Relaxed point defects in Mg2HgSe3 (Cc)

Each is one defect in a periodic cell, named by the atoms that it adds and removes. Nearby atoms may have rearranged, and its site needn't be the most stable one. Unless it was free, the lattice is the bulk crystal's, which may come from another functional.

One Hg vacancy (Hg9Mg20Se30), relaxed in r2SCAN+rVV10:
59
Lattice="-9.8135 0 6.9246 -8.5291 6.3545 -6.9423 -17.0582 0 -13.8846" pbc="T T T"
Mg -26.818 5.273 -17.394
Se -24.405 5.273 -16.56
Se -20.739 3.318 -16.434
Hg -24.25 5.351 -13.915
Mg -17.139 1.008 -13.85
Mg -20.548 3.134 -13.848
Hg -31.67 5.211 -13.815
Se -18.187 3.126 -13.049
Se -25.603 3.161 -12.967
Se -21.77 5.282 -13.021
Se -29.146 5.297 -12.859
Hg -14.819 1.215 -10.562
Mg -18.259 3.115 -10.56
Mg -25.404 2.896 -10.459
Mg -14.654 5.276 -10.54
Mg -22.016 5.38 -10.475
Hg -21.87 1.063 -10.401
Mg -29.379 5.471 -10.288
Se -12.296 1.211 -9.628
Se -19.592 5.151 -9.617
Se -12.25 5.311 -9.601
Se -19.382 1.032 -9.491
Se -23.138 3.286 -9.497
Se -15.946 3.323 -9.447
Se -27.181 5.752 -8.83
Mg -12.104 1.001 -7.113
Mg -19.504 1.026 -6.931
Mg -15.771 3.154 -6.892
Mg -23.242 3.273 -6.897
Hg -19.478 5.191 -6.886
Hg -12.15 5.241 -6.944
Se -9.5 0.633 -6.849
Se -24.456 1.079 -6.252
Se -20.796 3.06 -6.077
Se -9.63 5.115 -6.062
Se -24.501 5.266 -6.105
Se -16.938 5.314 -6.071
Se -17.09 1.097 -6.044
Se -13.34 3.006 -6.035
Mg -13.449 3.12 -3.469
Mg -6.057 3.232 -3.511
Mg -20.803 3.254 -3.52
Mg -17.051 5.402 -3.506
Hg -17.256 1.116 -3.387
Hg -9.739 0.981 -2.897
Se -18.394 3.43 -2.681
Se -14.663 1.063 -2.568
Se -7.177 1.093 -2.575
Se -14.637 5.238 -2.634
Se -11.031 3.247 -2.548
Mg -18.269 3.052 -0.177
Mg -14.695 0.893 0.02
Mg -7.278 1.091 0.003
Mg -10.97 3.219 0.048
Se -12.212 1.099 0.731
Se -4.868 1.102 0.823
Se -15.905 3.027 0.862
Hg -12.316 1.147 3.373
Se -9.785 1.088 4.361
